Relaxed crystal structures

Co2VSn (Fm-3m), relaxed in PBE:
{"group": "Fm-3m", "cell": {"a": 6.019}, "sites": [["Co", "8c", 0.25, 0.25, 0.25], ["V", "4a", 0, 0, 0], ["Sn", "4b", 0.5, 0.5, 0.5]]}

Rh2VSn (Fm-3m), relaxed in PBE:
{"group": "Fm-3m", "cell": {"a": 6.307}, "sites": [["Rh", "8c", 0.25, 0.25, 0.25], ["V", "4a", 0, 0, 0], ["Sn", "4b", 0.5, 0.5, 0.5]]}

VMnFe2 (Fm-3m), relaxed in PBE:
{"group": "Fm-3m", "cell": {"a": 5.717}, "sites": [["Fe", "8c", 0.25, 0.25, 0.25], ["V", "4a", 0, 0, 0], ["Mn", "4b", 0.5, 0.5, 0.5]]}

VMn2Rh (Fm-3m), relaxed in PBE:
{"group": "Fm-3m", "cell": {"a": 5.987}, "sites": [["Mn", "8c", 0.25, 0.25, 0.25], ["V", "4a", 0, 0, 0], ["Rh", "4b", 0.5, 0.5, 0.5]]}

VFe2Co (Fm-3m), relaxed in PBE:
{"group": "Fm-3m", "cell": {"a": 5.724}, "sites": [["Fe", "8c", 0.25, 0.25, 0.25], ["V", "4a", 0, 0, 0], ["Co", "4b", 0.5, 0.5, 0.5]]}

VFeRu2 (Fm-3m), relaxed in PBE:
{"group": "Fm-3m", "cell": {"a": 5.986}, "sites": [["Ru", "8c", 0.25, 0.25, 0.25], ["V", "4a", 0, 0, 0], ["Fe", "4b", 0.5, 0.5, 0.5]]}

VMnCo2 (Fm-3m), relaxed in PBE:
{"group": "Fm-3m", "cell": {"a": 5.75}, "sites": [["Co", "8c", 0.25, 0.25, 0.25], ["V", "4a", 0, 0, 0], ["Mn", "4b", 0.5, 0.5, 0.5]]}
